Relaxed structures: amorphous H47Si45C8 at 2.000 g/cm³

A learned potential made each cell by melting and quenching, and DFT then relaxed it at 0 K.

A cell of the glass, at a fixed density (C12H70Si67), relaxed in r2SCAN+rVV10:
149
Lattice="12.029 0 0 0 12.029 0 0 0 12.029" pbc="T T T"
H 0.925 3.288 0.135
H 8.687 9.974 0.142
Si 3.773 1.649 0.428
H 9.698 7.907 0.545
Si 4.403 8.667 0.483
Si 0.21 0.307 0.559
C 8.775 7.346 0.649
Si 9.923 2.923 0.661
Si 5.722 0.444 0.821
H 7.958 8.06 0.767
H 10.424 5.696 0.895
H 0.941 9.299 0.852
H 10.586 9.651 1.092
Si 7.78 3.507 1.185
H 0.245 7.328 1.155
H 3.441 8.012 1.404
Si 11.925 10.191 1.413
H 8.852 6.802 1.584
Si 5.58 10.278 1.621
H 11.739 4.91 1.701
Si 2.55 5.477 1.675
C 11.006 5.713 1.808
H 6.908 6.632 1.757
Si 4.672 4.576 1.948
Si 11.637 2.073 1.957
C 11.686 7.036 2.022
H 6.955 9.857 1.968
Si 9.061 0.08 2.125
H 8.661 10.684 2.055
H 10.954 7.819 2.218
Si 7.193 1.514 2.32
Si 6.816 5.284 2.318
Si 1.331 3.535 2.518
Si 2.939 1.884 2.577
H 10.341 5.446 2.635
H 2.2 6.592 2.575
H 4.861 7.2 2.841
H 0.335 7.002 2.864
H 7.459 7.938 2.964
H 2.154 8.345 3.26
H 8.939 8.851 3.328
Si 2.446 11.835 3.345
Si 4.323 10.495 3.533
Si 10.787 0.647 3.611
Si 0.313 10.887 3.556
Si 4.392 3.156 3.767
C 8.121 8.271 3.755
C 4.616 7.195 3.904
H 8.387 10.99 3.917
H 4.294 6.194 4.192
Si 3.322 8.502 4.174
Si 6.537 2.601 4.257
H 8.521 7.411 4.294
H 10.938 8.555 4.302
Si 7.655 4.667 4.413
H 7.555 8.892 4.444
Si 0.209 3.75 4.545
H 5.52 7.448 4.456
H 10.746 6.812 4.552
Si 9.825 3.643 4.695
H 0.324 7.561 4.682
H 3.717 3.981 4.816
C 11.29 7.699 4.871
Si 8.041 11.563 5.235
H 2.361 5.899 5.344
Si 5.701 11.103 5.316
Si 9.408 1.473 5.536
H 6.601 1.845 5.523
Si 2.192 0.106 5.621
H 4.373 1.878 5.725
Si 0.806 10.325 5.793
Si 0.934 1.974 5.916
H 11.137 7.871 5.93
Si 1.3 5.164 6.075
H 5.289 5.972 6.088
H 6.298 8.181 6.082
H 9.136 8.709 6.131
Si 2.309 8.658 6.255
Si 4.297 0.536 6.369
Si 6.646 5.486 6.449
H 10.071 6.193 6.451
H 1.505 7.493 6.64
Si 9.97 4.749 6.676
Si 9.073 10.067 6.713
H 0.427 6.066 6.848
Si 5.745 9.335 6.822
Si 11.097 1.148 7.045
Si 11.151 10.882 7.244
Si 2.159 3.401 7.312
H 8.643 4.576 7.276
H 8.046 7.416 7.277
Si 6.309 3.489 7.543
H 11.024 4.29 7.622
Si 8.107 2.124 7.651
C 7.39 6.664 7.714
H 10.209 7.455 7.693
Si 3.802 8.903 8.008
H 11.697 8.313 8.089
H 6.55 7.166 8.202
Si 7.365 10.133 8.228
Si 4.261 2.948 8.271
H 3.548 5.806 8.367
H 7.94 6.114 8.479
C 10.815 7.825 8.514
Si 4.858 0.71 8.582
Si 7.105 0.348 8.769
H 1.645 7.079 8.894
H 11.956 6.071 8.965
H 10.227 8.589 9.031
Si 11.007 2.082 9.173
Si 1.222 2.505 9.182
Si 3.62 10.906 9.164
H 9.23 4.737 9.3
Si 3.065 6.898 9.269
Si 1.731 0.2 9.382
Si 9.062 3.277 9.443
Si 11.901 10.818 9.388
C 11.21 6.709 9.45
H 10.351 6.058 9.621
H 5.644 5.704 9.848
Si 5.597 4.212 9.878
H 0.238 9.535 10.003
Si 7.141 9.268 10.314
H 6.746 7.849 10.37
H 11.816 4.576 10.517
H 8.683 6.93 10.55
H 9.055 10.665 10.588
Si 10.924 0.352 10.687
H 0.682 7.658 10.716
C 11.723 7.197 10.787
H 1.944 9.222 10.779
Si 1.104 4.008 10.875
H 9.51 9.02 10.924
H 6.01 10.043 10.89
Si 7.089 0.822 11.028
Si 7.328 3.102 10.974
C 8.736 9.761 11.106
H 11.065 7.952 11.218
Si 3.102 10.038 11.229
Si 2.727 5.556 11.337
H 9.229 5.572 11.509
H 7.522 6.023 11.503
C 8.542 6.421 11.505
H 11.789 6.375 11.494
H 10.484 3.81 11.644
Si 2.273 0.126 11.651
Si 4.28 3.829 11.775
H 5.154 7.593 11.816
Si 9.173 0.823 11.983

A cell of the glass, at a fixed density (C12H70Si67), relaxed in r2SCAN+rVV10:
149
Lattice="12.029 0 0 0 12.029 0 0 0 12.029" pbc="T T T"
H 6.91 6.642 0.038
H 10.573 1.173 0.072
C 2.665 1.678 0.085
H 1.179 3.851 0.112
H 0.125 5.258 0.108
H 1.796 10.403 0.122
H 2.909 5.002 0.186
H 3.912 7.342 0.224
H 5.345 1.544 0.415
H 7.126 1.531 0.439
H 11.129 7.073 0.387
H 11.139 10.393 0.461
H 1.727 1.929 0.57
H 7.058 8.818 0.569
C 3.008 7.768 0.654
H 3.261 1.06 0.761
H 6.148 11.125 0.756
H 10.503 3.59 0.873
Si 4.126 4.512 0.874
H 9.714 11.334 0.936
C 6.231 1.735 1.022
H 9.674 9.553 1.04
H 2.414 6.978 1.108
C 10.295 10.442 1.146
H 7.023 4.576 1.255
H 6.243 2.77 1.351
Si 7.038 6.056 1.399
H 3.271 8.518 1.4
H 4.109 10.909 1.396
H 7.789 11.098 1.377
C 6.745 9.211 1.537
C 6.785 10.717 1.542
H 0.215 2.235 1.733
H 5.733 8.837 1.722
H 1.02 9.325 1.686
H 0.85 11.942 1.669
H 6.213 1.102 1.905
H 9.942 7.269 1.976
H 1.126 5.41 2.139
H 11.533 8.501 2.08
Si 10.261 4.091 2.248
H 10.671 10.505 2.159
H 8.471 1.52 2.252
H 7.388 8.773 2.308
Si 5.019 6.057 2.428
Si 9.098 6.135 2.425
C 0.517 8.703 2.426
Si 0.255 0.976 2.511
H 1.027 7.746 2.499
H 6.442 11.126 2.497
Si 3.439 3.292 2.737
H 10.877 0.613 2.795
Si 3.71 11.038 2.819
H 2.287 10.623 2.854
Si 0.217 4.844 3.172
H 8.724 9.859 3.182
Si 8.983 2.418 3.32
H 2.512 7.564 3.516
H 8.457 11.575 3.548
Si 3.786 1.177 3.632
Si 5.16 4.258 3.824
Si 3.925 7.425 3.925
H 9.755 8.192 3.875
C 8.846 10.635 3.927
H 0.146 11.01 3.924
Si 0.368 9.552 4.08
H 9.904 10.75 4.153
Si 1.612 1.284 4.349
Si 7.337 3.771 4.269
Si 4.686 9.572 4.321
H 6.168 9.617 4.32
Si 8.334 5.83 4.567
H 6.752 11.831 4.654
Si 1.222 3.497 4.753
H 8.313 10.35 4.833
Si 11.863 6.282 4.941
Si 10.734 8.272 4.983
Si 9.902 1.41 5.224
H 4.804 4.744 5.189
H 1.168 0.411 5.482
Si 4.424 1.333 5.874
Si 11.265 3.071 5.903
Si 10.15 5.101 5.907
Si 6.459 0.275 6.023
Si 3.552 6.498 6.036
Si 1.579 9.258 6.012
Si 7.284 7.318 6.081
Si 1.594 5.324 6.177
Si 3.816 10.107 6.452
Si 7.357 3.749 6.565
Si 8.178 1.633 6.798
Si 9.306 8.357 6.774
Si 10.821 11.926 6.755
Si 5.236 3.144 7.062
Si 5.672 8.727 7.117
Si 0.903 11.08 7.296
Si 3.077 0.28 7.443
Si 4.252 5.054 7.649
Si 9.194 10.481 7.616
Si 6.845 10.68 7.619
Si 3.005 8.049 7.665
Si 11.449 1.88 7.911
Si 7.357 5.761 7.851
Si 0.656 8.217 7.922
Si 10.423 5.12 8.205
Si 0.548 5.904 8.29
Si 1.665 1.869 8.54
Si 2.356 4.089 8.471
Si 9.221 6.975 8.629
Si 8.015 1.809 9.103
Si 9.963 3.064 9.231
Si 4.78 7.95 9.159
Si 4.5 0.65 9.341
Si 5.753 2.548 9.251
Si 0.298 10.058 9.337
Si 5.582 5.829 9.364
Si 9.909 10.345 9.799
Si 6.145 11.136 9.809
Si 1.72 5.336 10.241
H 7.327 8.724 10.288
H 11.065 0.768 10.439
Si 8.786 8.409 10.393
Si 2.521 0.845 10.473
H 8.449 5.348 10.458
Si 8.282 11.957 10.468
H 10.412 3.074 10.63
H 2.569 6.501 10.553
Si 4.458 9.707 10.585
H 11.39 7.18 10.659
Si 2.163 10.586 10.713
H 11.89 3.965 10.964
Si 5.527 4.15 10.955
H 10.172 5.21 10.951
C 9.141 5.191 11.284
C 11.422 0.99 11.443
H 0.011 1.881 11.403
H 6.92 3.997 11.405
C 0.622 4.532 11.499
C 11.688 7.577 11.63
H 11.479 8.641 11.676
H 12.003 0.149 11.812
H 8.917 4.238 11.751
H 0.721 7.419 11.78
H 9.003 7.939 11.775
H 8.438 0.373 11.868
H 3.222 2.599 11.929
H 2.436 8.254 11.897
H 9.017 5.998 11.995
H 4.786 9.369 11.979

A cell of the glass, at a fixed density (C12H70Si67), relaxed in r2SCAN+rVV10:
149
Lattice="12.029 0 0 0 12.029 0 0 0 12.029" pbc="T T T"
Si 5.103 10.034 0.038
Si 10.843 0.04 0.283
Si 5.568 0.229 0.255
H 0.792 4.754 0.322
Si 10.087 4.877 0.296
C 1.736 5.295 0.403
H 1.988 11.438 0.412
Si 4.777 6.343 0.593
H 1.188 9.866 0.66
Si 6.858 3.404 0.921
Si 9.326 8.866 0.866
H 2.403 4.693 1.016
H 9.903 11.147 0.994
Si 7.103 5.706 1.073
Si 1.339 6.974 1.057
H 9.11 7.41 1.094
C 1.832 10.619 1.115
Si 3.866 1.537 1.225
H 2.526 7.85 1.226
H 11.847 0.507 1.258
H 10.716 5.793 1.278
H 1.1 2.681 1.364
Si 9.1 3.032 1.362
H 2.786 10.16 1.367
Si 5.12 8.631 1.88
H 11.882 3.794 1.978
H 1.368 11.004 2.022
H 3.054 0.656 2.089
Si 7.033 11.916 2.079
C 0.546 2.997 2.244
Si 7.171 9.645 2.262
H 11.75 9.325 2.445
Si 5.06 3.12 2.458
H 12.012 2.159 2.644
H 11.541 7.015 2.627
Si 8.876 1.086 2.732
Si 4.439 5.367 2.675
C 0.567 6.762 2.725
Si 10.327 9.431 2.872
H 1.243 3.365 2.996
H 3.016 5.617 2.998
H 0.581 5.695 2.977
Si 7.9 6.195 3.252
H 1.47 0.934 3.49
Si 8.962 4.144 3.469
H 1.166 8.643 3.621
H 7.865 9.302 3.559
H 11.646 0.067 3.668
Si 4.424 9.922 3.664
Si 10.262 11.58 3.744
C 1.21 7.574 3.825
H 2.955 10.049 3.83
H 2.268 7.327 3.928
Si 5.699 11.861 4.026
Si 9.585 7.574 4.086
H 2.611 2.038 4.277
C 2.051 1.11 4.39
Si 5.85 6.188 4.357
H 10.692 6.633 4.361
H 2.744 0.285 4.531
Si 5.61 2.099 4.499
H 11.374 2.612 4.532
H 0.96 10.731 4.5
Si 7.937 2.306 4.559
H 1.691 4.249 4.717
H 0.727 7.394 4.793
Si 10.689 3.858 4.952
H 2.656 5.68 5.115
Si 5.21 8.307 5.13
H 1.382 1.182 5.244
H 3.401 4.058 5.164
C 2.492 4.633 5.347
H 11.693 4.898 5.271
H 11.918 9.641 5.417
C 0.711 10.352 5.487
Si 9.139 0.385 5.56
H 1.579 9.849 5.903
Si 7.055 11.453 5.901
H 3.756 10.768 6.025
H 2.25 7.597 6.067
H 0.412 11.181 6.131
Si 9.142 8.335 6.191
Si 6.991 9.179 6.32
H 10.027 9.522 6.284
H 4.04 0.452 6.377
H 0.581 2.948 6.417
H 2.202 4.539 6.39
Si 6 5.052 6.448
Si 9.057 3.232 6.456
Si 3.554 7.896 6.67
H 11.338 1.773 6.779
Si 5.526 2.733 6.767
C 3.602 11.561 6.755
H 2.543 2.351 6.877
H 2.536 11.704 6.907
H 0.74 5.905 7.121
C 0.158 2.317 7.198
H 0.572 8.294 7.213
Si 8.077 5.086 7.418
H 0.907 1.576 7.453
H 3.411 9.072 7.548
Si 9.697 6.703 7.733
H 10.581 10.465 7.739
H 4.078 11.272 7.688
Si 6.808 0.946 7.794
Si 4.504 6.164 7.812
Si 9.101 1.261 7.875
Si 3.503 2.626 7.95
H 1.113 9.717 8.131
Si 11.753 5.62 8.164
C 0.762 8.69 8.208
H 1.027 11.979 8.243
Si 6.4 9.409 8.49
Si 11.765 3.343 8.72
H 1.511 8.076 8.707
H 5.453 10.538 8.691
H 11.861 8.661 8.773
Si 10.021 11.283 8.854
Si 3.281 4.686 9.02
H 1.919 5.225 9.261
H 0.148 6.311 9.395
Si 5.394 7.553 9.384
H 3.24 9.934 9.479
Si 9.693 2.718 9.556
Si 7.951 4.231 9.576
Si 8.332 9.828 9.607
Si 1.359 0.168 9.677
Si 3.553 1.085 9.714
Si 9.411 7.784 9.759
Si 5.854 0.908 10.006
Si 3.85 8.96 10.416
Si 0.837 2.339 10.532
Si 11.632 10.894 10.537
Si 6.23 3.139 10.674
H 1.022 7.667 10.84
Si 4.362 4.424 11.037
Si 8.533 5.962 11.001
H 2.759 8.252 11.115
Si 10.995 8.731 11.198
H 8.166 0.808 11.304
H 11.129 4.516 11.313
Si 2.992 2.573 11.387
H 2.12 5.384 11.415
H 11.837 6.565 11.369
Si 6.527 7.269 11.36
Si 9.413 1.616 11.54
H 11.867 2.312 11.634
C 0.283 7.516 11.64
Si 7.335 9.455 11.654

A cell of the glass, at a fixed density (C12H70Si67), relaxed in r2SCAN+rVV10:
149
Lattice="12.029 0 0 0 12.029 0 0 0 12.029" pbc="T T T"
Si 6.765 3.421 0.21
H 1.265 1.047 0.264
C 4.971 3.848 0.393
Si 5.059 7.875 0.43
Si 11.586 10.162 0.367
Si 6.534 0.074 0.464
H 2.72 5.943 0.68
H 4.414 3.039 0.867
Si 10.421 2.977 0.851
H 4.858 4.755 0.991
H 1.077 7.521 1.222
H 5.501 0.75 1.28
H 2.637 10.314 1.316
Si 8.7 11.823 1.282
H 0.919 5.08 1.363
H 3.495 1.083 1.618
Si 8.228 9.568 1.638
Si 10.299 6.616 1.689
Si 8.215 3.351 2.017
Si 0.543 6.366 2
H 6.833 9.297 2.022
H 3.189 4.908 2.146
H 2.708 3.228 2.254
H 1.885 1.131 2.354
C 2.907 0.771 2.486
Si 11.329 10.482 2.629
Si 2.882 10.951 2.643
Si 8.399 5.608 2.666
Si 4.74 7.689 2.686
Si 10.307 0.504 2.841
H 5.169 3.384 2.766
C 3.102 4.066 2.829
H 3.474 6.948 2.798
H 6.793 0.097 3.024
H 0.695 2.476 3.037
Si 11.246 2.657 2.972
H 5.927 10.455 2.998
H 5.452 1.209 3.289
H 1.228 6.436 3.302
H 3.321 1.239 3.38
Si 9.594 9.139 3.421
C 4.432 3.751 3.481
Si 4.686 9.854 3.499
H 2.344 4.331 3.561
Si 6.668 6.855 3.623
C 6.383 0.836 3.709
H 4.863 4.645 3.941
H 7.353 8.152 3.937
H 1.39 8.607 3.866
Si 1.162 10.076 3.854
Si 7.681 2.159 3.963
H 4.338 3.002 4.267
H 3.105 5.984 4.482
H 6.177 0.309 4.64
H 0.501 5.344 4.555
H 11.802 7.218 4.566
Si 9.276 0.659 4.858
H 1.541 3.068 4.929
H 7.202 3.206 4.908
Si 9.129 5.595 4.877
Si 10.408 7.554 4.928
H 2.91 7.696 4.92
Si 10.668 3.871 4.976
Si 8.851 10.455 5.24
C 3.032 6.687 5.303
H 2.549 1.381 5.408
C 0.258 4.718 5.415
H 0.183 1.807 5.626
C 1.419 3.808 5.717
Si 6.966 5.944 5.739
H 2.357 4.357 5.786
Si 4.871 10.003 5.779
H 4.187 1.03 5.948
H 2.159 6.435 5.897
H 3.933 6.633 5.911
Si 0.341 10.698 5.889
Si 11.283 0.73 6.004
H 6.072 1.304 6.04
H 4.33 4.35 6.045
H 3.545 2.66 6.135
H 10.214 3.017 6.108
C 3.294 1.605 6.175
H 0.064 5.425 6.233
H 4.295 11.268 6.281
H 4.132 8.906 6.425
Si 10.552 9.335 6.447
Si 7.05 9.863 6.507
H 1.283 3.276 6.656
Si 5.598 4.402 6.809
H 8.04 2.333 6.856
Si 6.566 2.307 6.991
Si 7.146 7.691 7.266
H 1.186 7.957 7.302
H 10.078 6.38 7.399
Si 1.8 10.966 7.615
H 2.945 5.076 7.715
H 3.555 7.818 7.711
Si 2.569 1.086 7.806
H 2.829 9.924 7.827
H 11.056 4.752 7.937
H 1.19 5.178 7.914
Si 10.234 1.093 8.027
H 1.361 1.892 8.146
H 9.231 12.015 8.114
H 11.909 3.232 8.161
Si 2.233 7.402 8.215
C 2.143 5.537 8.293
Si 8.883 6.602 8.251
C 11.218 3.931 8.635
Si 6.877 10.881 8.58
Si 10.657 9.36 8.769
Si 6.16 1.076 8.894
Si 7.818 4.661 8.95
Si 9.564 3.082 8.955
Si 5.415 4.832 9.049
Si 5.799 7.24 9.126
H 11.444 6.312 9.196
H 2.237 5.193 9.32
Si 0.31 10.853 9.33
Si 5.102 9.542 9.44
H 11.693 4.324 9.529
H 9.314 7.221 9.537
Si 3.976 1.03 9.65
Si 8.774 10.243 9.846
Si 11.516 0.884 9.965
Si 11.545 7.552 9.972
H 2.137 3.332 10.238
Si 1.747 7.982 10.382
H 3.808 5.73 10.62
Si 3.603 10.98 10.631
H 3.798 2.102 10.653
H 6.207 9.744 10.693
Si 7.136 1.578 10.878
Si 9.415 1.921 11.016
H 11.228 5.291 10.985
H 1.098 4.481 11.109
Si 1.517 10.122 11.121
C 1.632 3.531 11.184
Si 8.017 5.078 11.213
Si 6.873 7.084 11.218
H 4.569 4.022 11.424
Si 9.963 11.565 11.353
Si 8.395 8.734 11.531
Si 3.237 6.72 11.571
Si 0.451 2.16 11.691
H 2.392 3.641 11.961
Si 10.197 5.066 12.017
Si 10.528 8.099 11.962
Si 5.3 10.159 11.955

A cell of the glass, at a fixed density (C12H70Si67), relaxed in r2SCAN+rVV10:
149
Lattice="12.029 0 0 0 12.029 0 0 0 12.029" pbc="T T T"
Si 1.514 8.246 0.107
H 2.913 2.458 0.25
Si 8.101 8.578 0.24
Si 6.218 9.927 0.198
Si 9.331 2.362 0.252
Si 5.342 6.623 0.534
Si 11.958 11.737 0.5
Si 7.085 2.952 0.694
Si 7.299 5.304 0.668
H 3.265 10.881 0.651
Si 3.498 5.237 0.789
H 2.67 0.861 0.935
H 1.293 3.868 0.892
Si 10.251 8.145 0.894
H 0.392 2.4 0.985
C 2.995 1.87 1.168
H 7.874 11.493 1.336
H 4.059 1.842 1.41
H 0.39 5.708 1.503
C 0.942 3.117 1.598
H 3.908 4.094 1.623
H 10.431 4.38 1.551
Si 1.686 6.433 1.609
Si 1.077 10.014 1.584
Si 10.501 1.063 1.744
Si 4.913 8.676 1.738
H 5.886 0.258 1.75
Si 8.625 6.844 1.908
H 6.702 2.482 2.053
C 2.122 2.45 2.275
H 0.254 3.595 2.287
H 3.739 11.685 2.513
Si 8.652 11.984 2.498
Si 9.519 4.843 2.645
H 6.47 4.546 2.713
Si 11.261 9.146 2.699
H 1.211 0.558 2.766
H 2.678 3.22 2.828
H 11.104 1.705 2.926
H 8.621 3.659 2.86
Si 2.906 9.26 2.854
Si 5.045 0.169 2.963
H 7.803 0.843 3.325
C 1.7 1.392 3.275
H 4.851 1.533 3.499
H 5.187 5.463 3.467
H 11.142 6.149 3.596
Si 8.082 8.255 3.621
C 6.128 4.944 3.666
Si 2.023 7.264 3.725
Si 9.41 10.17 3.651
H 2.554 0.977 3.809
Si 5.841 8.622 3.839
H 1.008 1.785 4.019
H 6.863 5.685 4
H 3.325 10.101 4.012
H 11.434 3.365 4.115
Si 11.805 7.404 4.124
H 5.152 3.163 4.346
H 11.862 11.546 4.327
H 9.425 2.536 4.35
H 0.837 4.344 4.497
H 3.36 4.563 4.507
H 1.541 11.148 4.537
C 5.975 3.809 4.642
H 6.881 3.196 4.677
Si 5.732 10.786 4.659
H 10.146 1.017 4.94
C 11.963 3.89 4.908
C 0.563 11.117 5.017
H 7.09 11.21 5.098
C 9.529 1.877 5.208
H 3.462 2.136 5.176
H 8.59 4.821 5.181
Si 3.143 5.853 5.207
H 0.31 10.068 5.188
H 11.314 4.663 5.317
H 8.537 1.528 5.5
Si 4.965 7.303 5.586
H 2.248 8.612 5.625
H 0.193 3.173 5.687
H 5.767 4.164 5.657
Si 8.587 8.116 5.839
H 3.122 11.83 5.869
H 10 2.413 6.031
Si 9.219 10.344 6.002
H 2.318 3.085 6.141
C 3.263 2.547 6.163
Si 10.833 7.572 6.196
H 5.355 1.342 6.313
H 1.052 1.439 6.299
H 4.069 3.222 6.443
Si 4.178 10.951 6.422
Si 0.62 0.063 6.596
Si 8.319 4.998 6.641
Si 3.409 8.765 6.577
H 3.196 1.742 6.889
H 6.755 2.531 6.916
Si 6.916 6.896 6.866
H 11.326 0.205 7.244
Si 1.994 5.532 7.298
Si 10.9 9.513 7.406
Si 8.138 11.747 7.421
Si 6.09 0.746 7.458
Si 10.254 5.832 7.525
H 5.205 5.867 7.492
H 1.559 11.475 7.557
Si 7.79 3.109 7.825
Si 0.026 4.679 8.286
Si 2.234 7.661 8.255
Si 9.217 1.445 8.55
H 1.579 1.706 8.621
H 3.275 2.869 8.689
H 9.745 6.638 8.674
Si 0.676 9.255 8.721
Si 4.624 11.149 8.694
Si 6.768 8.076 8.85
Si 6.835 10.365 8.806
Si 3.199 4.314 8.891
Si 5.164 5.383 8.918
Si 11.069 2.71 9.092
H 2.943 0.755 9.235
C 1.959 1.15 9.474
Si 6.848 4.077 9.632
Si 10.305 9.04 9.64
H 11.512 11.682 9.552
H 1.284 0.329 9.699
Si 5.602 1.102 9.686
H 1.314 10.211 9.663
H 11.909 1.927 10.024
Si 8.527 7.626 10.217
H 2.038 1.82 10.332
Si 5.175 7.236 10.315
Si 2.909 7.463 10.433
Si 0.058 5.385 10.566
Si 8.959 0.664 10.737
Si 8.443 5.372 10.687
Si 10.668 11.132 10.655
Si 2.355 5.175 10.829
Si 6.956 11.598 10.768
Si 10.26 3.981 10.883
Si 5.39 2.987 11.08
Si 11.596 7.615 11.07
H 5.555 9.188 11.083
H 3.679 10.219 11.08
H 2.411 11.442 11.217
H 4.093 11.907 11.505
C 3.362 11.107 11.62
H 0.834 0.683 11.88
